Relaxed structures: P6222 NbGe2(0001) on P6222 TaGe2(0001)

1 cell of NbGe2(0001) on 1 of TaGe2(0001), with [2-1-10] along [11-20]; the film is strained by −0.2% and −0.2% in the plane and +0.3% along its normal. The learned potential PET-MAD placed the film on the substrate, for up to three pairs of terminations. DFT then relaxed up to 6 Å on each side of the interface, with the rest of the substrate held and the rest of the film rigid, and the same atoms of each slab alone.

The interface (24 Ge, 6 Nb and 6 Ta atoms), relaxed in r2SCAN+rVV10:
36
Lattice="4.9481 0 0 -2.474 4.2852 0 0 0 38.4" pbc="T T F"
Ge 3.684 0.716 6.799
Ge -1.198 3.585 6.798
Ta 1.244 2.143 7.053
Ge 1.22 0.669 9.136
Ta -1.236 2.143 9.137
Ge 1.258 3.618 9.136
Ta 2.474 0 11.366
Ge 0 1.402 11.366
Ge 2.474 2.883 11.366
Ge 3.739 0.702 13.603
Ta 1.237 2.142 13.636
Ge -1.264 3.582 13.602
Ge 1.208 0.669 15.845
Ge 1.267 3.615 15.846
Ta -1.237 2.142 15.877
Ge 0.061 1.459 18.09
Ge 2.414 2.824 18.09
Ta 0 4.284 18.096
Ge 2.534 1.455 20.327
Ge -0.059 2.828 20.327
Nb -2.474 4.284 20.299
Nb 1.237 2.141 22.539
Ge 3.689 0.666 22.578
Ge -1.214 3.616 22.578
Ge 1.268 0.704 24.831
Nb -1.237 2.141 24.787
Ge 1.207 3.579 24.83
Ge 2.479 1.399 27.072
Ge -0.003 2.882 27.072
Nb 2.474 4.284 27.072
Ge 3.696 0.673 29.342
Nb 1.239 2.143 29.285
Ge -1.213 3.614 29.343
Nb -1.231 2.142 31.446
Ge 1.216 0.755 31.672
Ge 1.272 3.541 31.675

The slab of P6222 TaGe2(0001) alone (12 Ge and 6 Ta atoms), relaxed in r2SCAN+rVV10:
18
Lattice="4.9481 0 0 -2.474 4.2852 0 0 0 25.6" pbc="T T F"
Ge 3.684 0.716 7.113
Ge -1.198 3.585 7.111
Ta 1.244 2.143 7.366
Ge 1.22 0.669 9.449
Ge 1.258 3.618 9.449
Ta -1.236 2.143 9.451
Ta 2.474 0 11.679
Ge 0 1.402 11.679
Ge 2.474 2.883 11.679
Ge 3.727 0.678 13.946
Ta 1.237 2.143 13.917
Ge -1.253 3.606 13.946
Ta 3.71 2.143 16.141
Ge 1.16 0.728 16.235
Ge 1.314 3.557 16.237
Ta 2.474 0.001 18.279
Ge -0.09 1.553 18.655
Ge 2.575 2.729 18.66

The strained slab of P6222 NbGe2(0001) alone (12 Ge and 6 Nb atoms), relaxed in r2SCAN+rVV10:
18
Lattice="4.9481 0 0 -2.474 4.2852 0 0 0 25.6" pbc="T T F"
Ge 2.414 1.498 7.019
Ge 0.057 2.773 7.02
Nb 2.474 4.277 7.26
Ge 3.648 0.707 9.354
Ge -1.175 3.564 9.355
Nb 1.237 2.135 9.462
Ge 1.253 0.674 11.663
Nb 3.71 2.135 11.67
Ge 1.22 3.597 11.662
Ge 2.478 1.393 13.928
Ge -0.004 2.876 13.927
Nb 2.472 4.278 13.928
Nb 1.238 2.137 16.14
Ge 3.695 0.667 16.197
Ge -1.215 3.608 16.198
Nb -1.232 2.137 18.301
Ge 1.214 0.749 18.527
Ge 1.27 3.535 18.53
